Relaxed structures from a DFT study of an O vacancy near the interface of amorphous Al2O3 on amorphous InGa3Zn2O8

They can include metastable forms and reference structures, such as a clean host or a free molecule. Learned potentials proposed many of the starting structures, and made any amorphous part.

A periodic cell (Al52Ga30In10O157Zn20), relaxed in r2SCAN:
269
Lattice="11 0 0 0 11 0 0 0 25.3497" pbc="T T T"
Ga 8.368 3.897 0.232
O 7.864 9.372 0.232
O 0.297 9.9 0.293
In 2.527 3.885 0.443
Zn 7.557 0.343 0.716
Zn 3.628 0.63 0.692
O 5.612 7.178 0.736
Ga 9.588 9.085 0.921
Ga 5.542 5.23 1
Ga 3.447 7.329 1.041
O 5.789 3.186 1.226
O 3.683 5.454 1.168
O 8.942 5.455 1.153
In 10.973 6.185 1.229
O 1.514 7.712 1.205
O 8.974 2.799 1.611
O 2.993 2.254 1.676
Zn 10.915 2.866 1.678
O 3.295 10.057 1.748
O 0.357 0.986 1.778
Zn 1.438 9.668 1.926
O 8.973 10.545 2.134
O 6.248 0.343 2.172
O 0.767 4.463 2.303
O 9.84 7.783 2.309
Ga 5.982 2.079 2.645
Zn 8.272 6.345 2.767
O 3.916 7.769 2.842
O 5.962 5.485 2.856
Ga 10.272 0.367 3.16
O 7.246 7.932 3.17
Zn 8.676 3.565 3.312
In 7.258 9.969 3.42
Ga 2.771 1.97 3.456
Ga 5.599 7.253 3.459
Ga 3.827 9.797 3.487
O 0.347 9.808 3.608
O 4.589 2.511 3.891
O 0.905 6.72 3.896
O 7.213 2.405 3.986
Zn 4.715 4.554 3.958
Ga 10.65 8.057 3.959
O 2.837 0.299 4.137
Ga 1.202 4.803 4.064
O 9.898 1.813 4.292
O 8.674 5.162 4.299
Zn 2.747 7.114 4.414
O 5.418 9.672 4.388
O 1.67 2.912 4.546
O 3.027 5.18 4.672
O 8.563 10.623 4.938
O 2.978 8.883 5.107
Zn 1.591 10.28 5.147
Ga 8.194 1.442 5.273
O 5.149 7.134 5.29
Ga 5.395 2.379 5.608
O 9.896 7.941 5.607
O 5.814 4.207 5.687
Zn 10.636 2.842 5.815
O 0.393 4.659 5.783
Ga 4.709 8.826 6.042
O 6.549 1.079 6.187
In 7.737 4.898 6.175
O 8.672 2.802 6.55
In 2.321 3.844 6.516
Zn 4.715 5.782 6.573
Zn 10.6 6.265 6.578
In 8.879 9.426 6.647
O 0.438 10.311 6.637
O 3.932 2.42 6.75
O 4.502 10.407 7.042
O 6.857 9.005 7.142
O 0.864 2.387 7.373
O 1.142 7.105 7.388
O 9.026 5.71 7.494
Ga 6.29 10.753 7.596
Zn 1.504 0.542 7.682
O 3.358 5.129 7.74
Ga 0.675 8.784 7.727
O 6.203 5.854 7.844
O 4.13 7.978 7.933
O 8.474 0.116 8.053
Ga 4.346 1.921 8.462
In 7.939 2.202 8.532
O 9.932 8.934 8.504
Zn 2.625 6.704 8.648
Ga 3.782 9.752 8.692
O 6.027 1.241 8.774
O 1.917 9.532 8.816
O 3.063 0.721 8.895
In 6.075 7.741 8.879
Ga 0.268 2.646 9.129
Ga 5.54 4.772 9.244
Zn 8.779 5.087 9.315
O 9.594 3.167 9.546
O 7.159 3.929 9.462
O 5.527 9.76 9.532
O 0.1 0.788 9.596
O 4.383 3.317 9.678
O 1.438 3.913 9.741
Ga 9.47 10.819 9.677
Ga 9.443 7.883 9.979
O 10.149 6.238 10.143
O 7.686 7.38 10.161
O 4.995 6.21 10.275
Zn 1.741 10.969 10.3
O 1.957 6.894 10.541
O 8.196 0.956 10.551
Zn 6.281 0.232 10.654
Ga 2.883 3.309 10.732
O 9.836 9.463 10.999
In 0.654 5.338 11.216
O 2.896 9.772 11.237
O 2.266 1.688 11.402
In 8.998 2.629 11.662
Ga 2.19 8.208 11.8
Zn 7.569 6.383 11.876
O 3.048 4.618 12.04
Ga 4.359 5.989 11.991
O 5.229 0.883 12.074
O 0.021 3.402 12.13
O 8.637 4.767 12.088
Zn 3.517 0.187 12.417
Ga 0.902 1.631 12.712
O 3.573 7.472 12.836
Ga 9.938 9.121 12.829
O 5.943 5.703 12.913
O 10.088 1.166 13.004
O 8.505 7.899 12.951
O 0.654 8.304 13.006
Ga 5.613 2.275 13.258
O 7.429 2.745 13.253
O 0.507 5.669 13.327
O 1.794 0.094 13.434
Zn 3.54 3.411 13.589
Al 8.205 4.291 13.713
O 6.859 10.281 13.785
Al 0.253 4.049 13.914
O 1.553 2.786 14.011
Ga 7.296 8.601 14.128
Al 0.632 7.076 14.337
O 9.819 9.963 14.486
O 9.64 3.763 14.603
Al 3.732 7.55 14.636
O 7.746 5.679 14.714
Ga 9.703 0.836 14.793
Al 5.901 5.741 14.765
O 4.131 5.787 14.891
O 5.836 7.628 14.917
O 3.397 9.342 15.007
O 5.6 1.552 15.131
Al 2.042 10.549 15.064
O 2.096 6.935 15.249
Al 6.573 0.099 15.275
O 10.318 7.327 15.495
O 3.303 3.517 15.646
O 0.898 4.343 15.786
Al 2.637 5.244 15.81
O 8.206 0.527 15.911
Al 1.645 2.575 15.859
O 8.164 8.392 15.914
O 2.459 0.993 16.003
O 10.75 1.885 16.024
Al 8.687 6.603 15.953
Al 4.893 2.859 16.133
O 5.985 4.28 16.082
Al 10.061 9.038 16.051
O 0.782 9.75 16.05
Al 9.906 3.561 16.42
O 5.829 9.896 16.356
Al 4.168 9.492 16.603
Al 6.398 8.164 16.748
O 9.16 5.176 16.909
O 8.176 2.949 16.999
O 7.056 6.465 17.11
O 4.373 7.808 17.085
Al 7.378 4.565 17.216
Al 8.096 1.3 17.52
O 2.723 5.424 17.57
O 3.086 10.279 17.637
O 4.516 2.123 17.67
Al 1.353 9.704 17.75
O 1.742 2.631 17.772
Al 2.907 1.12 17.891
O 10.29 9.156 18.029
Al 3.099 7.077 18.13
O 10.499 3.502 18.19
O 1.594 8.031 18.193
O 6.665 0.643 18.302
Al 1.388 4.406 18.347
O 6.942 8.598 18.408
O 9.506 0.858 18.491
Al 0.098 1.834 18.492
O 1.059 0.253 18.568
O 0.285 5.772 18.564
Al 9.603 5.091 18.892
Al 7.423 6.909 18.9
Al 10.938 7.475 18.906
O 7.616 4.849 19.001
O 9.172 6.929 19.009
Al 5.319 1.636 19.205
Al 9.587 10.274 19.327
Al 6.513 10.106 19.358
O 3.593 1.005 19.631
O 4.883 9.4 19.703
O 3.619 6.846 19.779
O 6.14 2.973 20.131
O 2.034 4.287 20.067
O 6.127 6.512 20.065
O 0.628 1.934 20.222
O 8.093 10.072 20.21
Al 1.116 0.189 20.47
Al 6.32 4.764 20.49
O 5.886 0.528 20.617
O 9.9 4.766 20.631
O 0.342 7.565 20.631
O 2.263 9.804 20.584
Al 5.059 7.875 20.674
Al 3.938 10.551 20.668
Al 3.084 5.543 20.822
O 10.579 10.343 20.751
Al 1.425 3.073 21.239
O 4.508 4.641 21.378
Al 6.709 1.885 21.493
Al 0.152 5.896 21.491
Al 1.871 8.199 21.532
O 6.386 8.596 21.676
O 1.907 6.275 21.909
O 3.712 8.209 21.908
Al 7.738 9.599 21.894
O 8.393 2.369 21.987
O 7.329 4.914 22.022
Al 9.031 4.26 22.141
O 1.13 0.437 22.268
O 2.8 2.488 22.251
O 0.469 3.978 22.378
O 4.049 10.978 22.476
Al 10.755 10.201 22.587
Al 4.249 3.438 22.662
O 9.892 6.08 22.727
O 9.228 9.078 22.712
O 5.742 2.504 22.85
O 7.231 0.111 22.869
O 0.949 8.857 23.036
Al 2.602 0.857 23.05
O 5.109 6.393 23.431
Al 8.557 1.367 23.471
Al 6.682 5.764 23.454
Al 9.337 7.493 23.546
Al 4.306 7.906 23.513
Al 5.497 10.808 23.535
O 10.062 0.485 23.879
O 9.344 3.822 23.957
Al 0.113 3.968 24.073
O 7.679 7.112 24.061
O 5.46 9.153 24.175
O 4.112 3.498 24.426
O 2.183 0.554 24.702
O 2.975 8.004 24.663
Al 5.772 2.622 24.777
O 6.694 4.573 24.84
Al 1.155 8.394 24.788
O 5.194 0.88 24.902
O 7.607 1.933 24.869
O 0.993 5.168 24.993
O 10.363 7.712 24.979
O 0.575 2.593 25.088
Al 6.656 8.188 25.081
Al 0.473 0.749 25.246

A periodic cell (Al52Ga30In10O157Zn20, charge +2), relaxed in r2SCAN:
269
Lattice="11 0 0 0 11 0 0 0 25.3497" pbc="T T T"
Ga 8.382 3.91 0.206
O 7.866 9.398 0.23
O 0.31 9.912 0.287
In 2.547 3.889 0.427
Zn 7.563 0.362 0.717
Zn 3.659 0.649 0.692
O 5.601 7.186 0.7
Ga 9.592 9.107 0.911
Ga 5.556 5.232 0.974
Ga 3.477 7.331 1.005
O 5.808 3.205 1.198
O 3.695 5.454 1.178
O 8.959 5.453 1.165
O 1.54 7.723 1.208
In 10.996 6.197 1.262
O 9 2.808 1.58
O 3.008 2.268 1.674
Zn 10.935 2.875 1.655
O 0.398 1 1.759
O 3.305 10.093 1.761
Zn 1.454 9.669 1.915
O 8.975 10.565 2.138
O 6.244 0.366 2.182
O 0.778 4.455 2.319
O 9.84 7.813 2.311
Ga 5.996 2.115 2.623
Zn 8.285 6.419 2.729
O 5.979 5.497 2.832
O 3.934 7.785 2.812
Ga 10.305 0.381 3.116
O 7.229 7.973 3.134
Zn 8.664 3.703 3.203
Ga 2.765 1.98 3.447
Ga 5.605 7.258 3.43
In 7.245 9.993 3.428
Ga 3.842 9.841 3.486
O 0.354 9.82 3.607
O 7.26 2.504 3.907
O 4.588 2.556 3.855
Zn 4.677 4.598 3.89
O 0.856 6.699 3.858
Ga 10.64 8.075 3.966
Ga 1.191 4.792 4.08
O 2.855 0.326 4.174
O 9.962 1.789 4.285
O 8.704 5.241 4.273
Zn 2.703 7.109 4.259
O 5.402 9.686 4.441
O 1.691 2.918 4.578
O 3.022 5.204 4.694
O 2.908 8.85 5.044
O 8.514 10.652 4.968
Zn 1.575 10.298 5.135
Ga 8.236 1.511 5.153
O 5.17 7.129 5.264
Ga 5.353 2.467 5.565
O 9.947 7.99 5.643
O 5.806 4.259 5.653
Zn 10.662 2.85 5.799
O 0.415 4.67 5.816
O 6.534 1.153 6.024
Ga 4.545 8.734 6.003
In 7.747 4.931 6.119
O 8.669 2.845 6.469
In 2.338 3.863 6.538
Zn 4.724 5.79 6.543
Zn 10.601 6.279 6.595
In 8.979 9.518 6.679
O 0.542 10.269 6.718
O 3.933 2.396 6.753
O 4.422 10.336 7.002
Ga 6.2 10.778 7.193
O 6.972 9.12 7.3
O 0.861 2.419 7.411
O 9.012 5.714 7.483
O 1.165 7.043 7.454
Zn 1.501 0.598 7.683
O 3.47 5.063 7.816
O 6.205 5.872 7.835
Ga 0.735 8.735 7.801
O 4.129 7.936 7.872
O 8.746 0.25 8.024
Ga 4.352 1.825 8.442
In 7.952 2.19 8.408
O 9.971 8.926 8.532
O 6.046 1.068 8.612
Zn 2.643 6.629 8.709
Ga 3.765 9.685 8.69
O 3.06 0.624 8.881
In 6.059 7.707 8.883
O 1.955 9.351 9.002
Ga 5.419 4.72 9.142
Ga 0.248 2.645 9.168
O 7.073 3.856 9.318
Zn 8.666 5.072 9.273
O 9.545 3.124 9.567
O 0.154 0.797 9.665
O 4.38 3.176 9.684
Ga 9.56 10.808 9.667
O 1.436 3.899 9.794
O 5.326 9.57 9.773
Ga 9.409 7.874 9.973
O 10.052 6.2 10.139
O 7.647 7.408 10.205
Zn 6.539 10.904 10.203
O 4.937 6.119 10.267
Zn 1.766 10.896 10.331
O 8.145 0.832 10.58
O 1.953 6.773 10.606
Ga 2.879 3.224 10.743
O 9.85 9.445 10.999
In 0.539 5.303 11.204
O 2.193 1.632 11.431
O 2.848 9.756 11.427
In 8.937 2.624 11.638
Ga 2.156 8.136 11.823
Zn 7.517 6.437 11.948
Ga 4.36 5.889 12.008
O 10.958 3.379 12.127
O 8.525 4.734 12.098
O 3.273 4.354 12.152
Zn 3.331 0.157 12.588
Ga 0.776 1.589 12.691
O 3.545 7.379 12.832
Ga 9.902 9.137 12.831
O 4.565 1.552 12.897
O 9.963 1.167 13.002
O 5.93 5.657 12.956
O 8.293 8.126 12.953
O 0.579 8.252 12.996
O 7.447 2.654 13.297
O 0.474 5.635 13.314
O 1.551 0.053 13.513
Zn 3.448 3.038 13.588
Ga 6.191 1.4 13.682
Al 8.154 4.271 13.742
Al 0.227 4.019 13.911
O 1.478 2.708 14.01
Ga 7.222 8.848 14.243
O 6.73 10.644 14.18
Al 0.569 7.046 14.335
O 9.741 9.976 14.479
O 9.614 3.77 14.611
Al 3.667 7.529 14.618
O 7.737 5.7 14.714
Ga 9.712 0.839 14.827
Al 5.899 5.805 14.784
O 5.816 7.708 14.908
O 4.144 5.822 14.957
O 3.302 9.312 15.016
Al 1.947 10.536 15.114
O 2.044 6.893 15.223
O 5.738 1.637 15.484
O 3.344 3.466 15.532
O 10.254 7.367 15.477
O 0.906 4.316 15.758
Al 2.63 5.22 15.772
Al 1.6 2.537 15.867
O 8.109 8.466 15.946
Al 6.592 0.188 16.037
O 2.452 0.978 16.017
O 10.748 1.903 16.033
Al 8.647 6.641 15.959
O 8.368 0.481 16.113
O 5.982 4.343 16.138
Al 9.989 9.077 16.064
O 0.691 9.775 16.101
Al 4.883 2.966 16.28
Al 9.926 3.605 16.423
O 5.692 9.796 16.481
Al 4.034 9.405 16.637
Al 6.291 8.107 16.813
O 9.171 5.214 16.906
O 8.197 2.988 17.004
O 7.062 6.478 17.113
O 4.322 7.738 17.104
Al 7.402 4.598 17.237
O 2.722 5.369 17.541
Al 8.226 1.397 17.644
O 3.005 10.251 17.663
O 4.437 2.18 17.766
O 1.734 2.634 17.778
Al 1.264 9.695 17.808
Al 2.851 1.089 17.933
O 6.678 0.596 18.048
Al 3.052 7.021 18.145
O 10.295 9.185 18.093
O 10.501 3.52 18.2
O 1.567 8.007 18.184
Al 1.398 4.404 18.372
O 6.914 8.572 18.433
O 1.046 0.285 18.6
Al 0.117 1.877 18.569
O 0.3 5.769 18.581
O 9.535 0.933 18.667
Al 9.615 5.102 18.918
Al 7.437 6.91 18.931
Al 10.935 7.466 18.939
O 7.636 4.867 19.015
O 9.181 6.935 19.018
Al 5.236 1.674 19.27
Al 6.505 10.1 19.344
Al 9.601 10.289 19.384
O 3.57 0.947 19.678
O 4.869 9.408 19.69
O 3.614 6.84 19.782
O 6.139 2.995 20.118
O 2.062 4.297 20.078
O 6.122 6.513 20.068
O 8.091 10.046 20.185
O 0.657 1.963 20.275
Al 1.101 0.21 20.512
O 6.024 0.568 20.475
Al 6.309 4.775 20.506
O 2.176 9.761 20.552
O 9.915 4.764 20.651
O 0.325 7.544 20.661
Al 5.067 7.88 20.665
Al 3.836 10.436 20.677
Al 3.098 5.553 20.846
O 10.564 10.378 20.811
Al 1.467 3.101 21.272
O 4.523 4.644 21.377
Al 6.759 1.885 21.472
Al 0.17 5.877 21.535
Al 1.841 8.187 21.549
O 6.385 8.621 21.655
O 1.933 6.3 21.931
O 3.707 8.287 21.88
Al 7.75 9.606 21.884
O 8.422 2.397 21.97
O 7.327 4.931 22.022
Al 9.018 4.277 22.145
O 1.172 0.424 22.295
O 2.832 2.496 22.263
O 0.537 4.043 22.395
O 4.086 10.994 22.424
Al 10.759 10.208 22.627
Al 4.28 3.442 22.66
O 9.226 9.087 22.728
O 7.244 0.148 22.817
O 5.764 2.494 22.821
O 9.889 6.074 22.753
O 0.941 8.852 23.048
Al 2.647 0.866 23.055
Al 6.678 5.799 23.442
O 5.106 6.431 23.368
Al 8.589 1.403 23.462
Al 4.31 7.947 23.487
Al 5.521 10.831 23.508
Al 9.342 7.5 23.559
O 10.082 0.505 23.882
O 9.369 3.799 23.943
Al 0.133 3.996 24.079
O 7.677 7.135 24.061
O 5.47 9.181 24.156
O 4.148 3.52 24.419
O 2.983 8.018 24.646
O 2.222 0.556 24.703
Al 5.795 2.628 24.757
O 6.712 4.599 24.817
Al 1.16 8.393 24.794
O 5.207 0.893 24.88
O 7.616 1.944 24.855
O 1.002 5.189 25.017
O 10.365 7.719 24.996
O 0.621 2.609 25.069
Al 6.658 8.218 25.073
Al 0.51 0.762 25.233

A periodic cell (Al52Ga30In10O157Zn20, charge +2), relaxed in r2SCAN:
269
Lattice="11 0 0 0 11 0 0 0 25.3497" pbc="T T T"
O 7.834 9.352 0.218
Ga 8.252 3.907 0.26
O 0.276 9.868 0.294
In 2.497 3.824 0.375
O 5.473 7.074 0.419
Zn 7.497 0.299 0.649
Zn 3.642 0.633 0.719
Ga 5.496 5.189 0.929
Ga 9.553 9.072 0.939
Ga 3.376 7.246 1.023
O 8.848 5.479 1.096
O 5.877 3.214 1.167
O 3.633 5.378 1.172
O 1.474 7.678 1.223
In 10.917 6.157 1.275
O 8.948 2.832 1.609
O 3.027 2.273 1.676
Zn 10.891 2.856 1.69
O 0.355 0.986 1.764
O 3.275 10.074 1.765
Zn 1.43 9.647 1.917
O 8.96 10.542 2.122
O 6.243 0.363 2.161
O 9.807 7.768 2.339
O 0.683 4.458 2.357
Ga 6.022 2.107 2.604
Zn 8.22 6.393 2.741
O 5.96 5.539 2.759
O 3.911 7.755 2.767
O 7.159 8.013 2.942
Ga 10.271 0.358 3.14
Zn 8.674 3.658 3.293
Ga 5.58 7.29 3.405
In 7.255 10.008 3.434
Ga 2.798 2.007 3.458
Ga 3.825 9.876 3.488
O 0.344 9.806 3.601
O 4.628 2.559 3.845
Zn 4.724 4.594 3.874
O 0.905 6.715 3.889
O 7.241 2.448 3.954
Ga 10.649 8.052 3.97
Ga 1.221 4.814 4.088
O 2.83 0.348 4.164
O 9.97 1.831 4.264
O 8.673 5.25 4.282
Zn 2.742 7.136 4.321
O 5.405 9.733 4.402
O 1.723 2.952 4.568
O 3.075 5.219 4.688
O 8.593 10.658 4.934
O 2.941 8.904 5.04
Zn 1.558 10.319 5.137
Ga 8.28 1.503 5.209
O 5.177 7.217 5.221
Ga 5.48 2.474 5.541
O 5.885 4.289 5.603
O 9.939 7.963 5.628
Zn 10.698 2.875 5.822
O 0.479 4.688 5.835
Ga 4.598 8.841 6.008
O 6.625 1.166 6.142
In 7.795 4.997 6.199
Zn 4.788 5.828 6.437
O 8.737 2.865 6.481
In 2.408 3.866 6.531
Zn 10.685 6.312 6.601
O 4.032 2.454 6.715
In 9.057 9.548 6.692
O 0.472 10.267 6.683
O 4.496 10.443 7.008
O 7.029 9.151 7.247
O 0.92 2.423 7.408
O 1.287 7.051 7.44
Ga 6.276 10.813 7.391
O 9.137 5.72 7.526
Zn 1.471 0.554 7.736
O 6.278 6.003 7.713
O 3.604 5.091 7.768
O 4.172 8.043 7.832
Ga 0.764 8.723 7.78
O 8.793 0.256 8.099
Ga 4.406 1.91 8.42
In 7.994 2.24 8.44
O 10.007 8.752 8.445
O 6.092 1.169 8.712
Zn 2.828 6.71 8.652
Ga 3.807 9.79 8.69
In 6.132 7.817 8.838
O 3.1 0.749 8.898
O 1.955 9.559 8.862
Ga 5.424 4.826 8.989
Ga 0.304 2.743 9.154
O 7.086 3.974 9.16
Zn 8.676 5.156 9.302
O 9.594 3.218 9.541
O 0.197 0.907 9.714
O 4.468 3.276 9.656
O 1.563 3.968 9.733
O 5.428 9.706 9.657
Ga 9.544 10.972 9.789
Ga 9.387 7.903 9.951
O 4.866 6.264 10.069
O 7.664 7.31 10.163
Zn 1.81 0.025 10.338
O 9.961 6.233 10.434
Zn 6.27 0.245 10.534
O 2.046 6.945 10.546
O 8.178 0.977 10.65
Ga 2.999 3.319 10.725
O 9.906 9.498 10.918
In 0.715 5.45 11.097
O 2.936 9.823 11.283
O 2.442 1.747 11.505
In 9.089 2.646 11.658
Ga 4.431 6.145 11.839
Ga 2.208 8.27 11.829
O 0.042 3.582 11.95
Zn 7.744 6.342 12.037
O 3.389 4.549 12.065
O 5.364 0.902 12.159
O 8.147 4.371 12.316
Zn 3.615 0.195 12.446
Ga 1.1 1.652 12.799
O 5.939 5.924 12.821
O 8.36 8.204 12.811
Ga 9.962 9.194 12.756
O 10.313 1.26 12.854
O 3.554 7.472 12.865
O 0.683 8.38 13.001
O 0.628 5.761 13.297
O 1.912 0.111 13.477
Ga 6.425 1.125 13.598
Al 0.168 4.136 13.621
O 7.977 2.117 13.782
Zn 3.449 4.025 13.843
O 1.509 3.014 14.044
Al 8.039 4.119 14.078
Ga 7.301 8.709 14.203
Al 0.694 7.159 14.347
O 9.744 10.121 14.312
O 6.807 10.455 14.309
O 7.959 6.079 14.413
Ga 9.543 1.034 14.594
O 9.748 3.97 14.585
Al 6.074 5.891 14.622
Al 3.773 7.532 14.669
O 4.236 5.724 14.934
O 5.775 7.736 14.92
O 3.352 9.296 15.12
Al 2.052 10.544 15.115
O 5.542 1.388 15.276
O 6.648 4.272 15.306
O 2.144 6.861 15.283
O 10.353 7.571 15.412
O 3.376 3.502 15.714
O 2.649 1.106 15.784
Al 8.806 6.735 15.816
O 10.766 1.945 15.868
Al 1.529 2.561 15.902
Al 2.712 5.271 16.013
O 8.127 8.466 15.955
Al 9.912 9.311 15.957
Al 6.656 0.123 16.063
O 8.526 0.292 16.116
O 0.674 9.92 16.061
Al 4.17 1.986 16.163
O 0.992 4.324 16.222
Al 10.102 3.708 16.371
O 8.402 3.02 16.746
O 5.695 9.81 16.677
O 9.227 5.304 16.784
Al 6.26 8.063 16.834
Al 4.025 9.407 16.779
Al 7.501 4.576 16.959
O 6.914 6.362 16.977
O 4.277 7.714 17.161
Al 8.416 1.464 17.442
O 2.867 10.315 17.623
O 6.758 1.036 17.704
O 2.795 5.397 17.743
Al 1.133 9.657 17.794
O 4.277 1.741 17.919
O 1.692 2.457 17.857
O 10.262 9.178 18.106
O 10.473 3.494 18.215
O 1.52 7.986 18.209
Al 1.318 4.379 18.28
Al 3.044 7.068 18.308
Al 2.688 0.956 18.418
O 6.811 8.378 18.5
O 0.245 5.75 18.594
O 0.892 0.207 18.655
O 9.474 0.962 18.69
Al 0.047 1.859 18.69
O 7.611 4.745 18.803
Al 9.564 5.061 18.888
Al 7.337 6.696 18.854
Al 5.687 1.572 18.989
O 9.082 6.858 18.989
Al 10.838 7.434 18.956
Al 9.579 10.313 19.399
O 4.627 9.15 19.759
Al 6.358 9.595 19.757
O 3.541 6.744 19.952
O 2.966 0.65 20.131
O 6.24 2.836 20.109
O 1.937 4.185 20.069
O 6.062 6.315 20.056
O 5.973 0.39 20.248
O 8.082 9.979 20.172
O 0.502 1.874 20.383
Al 6.237 4.596 20.49
Al 1.135 0.119 20.56
O 9.805 4.708 20.629
O 1.905 9.46 20.555
O 0.156 7.393 20.714
Al 2.994 5.377 20.861
Al 4.971 7.585 20.879
Al 3.572 10.055 20.865
O 10.485 10.392 20.87
Al 1.379 3.008 21.292
O 4.449 4.45 21.329
O 6.403 8.649 21.394
Al 6.748 1.612 21.493
Al 0.067 5.748 21.535
Al 1.664 8.024 21.6
Al 7.782 9.596 21.892
O 8.392 2.33 21.958
O 7.265 4.831 21.986
O 1.849 6.173 21.956
O 3.568 8.38 21.963
Al 8.938 4.174 22.088
O 1.159 0.264 22.362
O 2.707 2.453 22.353
O 0.412 3.959 22.387
O 4.02 10.912 22.488
Al 4.232 3.28 22.626
O 7.071 0.081 22.665
Al 10.712 10.166 22.652
O 5.705 2.338 22.783
O 9.822 5.923 22.833
O 5.139 6.605 22.81
O 9.183 9.046 22.794
Al 2.602 0.801 23.084
O 0.814 8.721 23.092
Al 6.602 5.796 23.32
Al 4.243 7.954 23.522
Al 5.469 10.825 23.505
Al 8.817 1.75 23.587
Al 9.317 7.426 23.567
O 10.084 0.546 23.939
O 9.311 3.582 23.955
O 7.605 7.116 23.964
Al 0.073 3.993 24.084
O 5.472 9.145 24.095
O 4.15 3.498 24.386
Al 5.778 2.581 24.718
O 6.627 4.601 24.706
O 2.921 7.923 24.659
O 2.199 0.554 24.75
O 7.572 1.919 24.846
Al 1.083 8.327 24.824
O 5.199 0.851 24.917
O 0.943 5.183 25.014
O 10.287 7.662 25.035
Al 6.642 8.187 25.034
O 0.606 2.618 25.089
Al 0.488 0.739 25.263
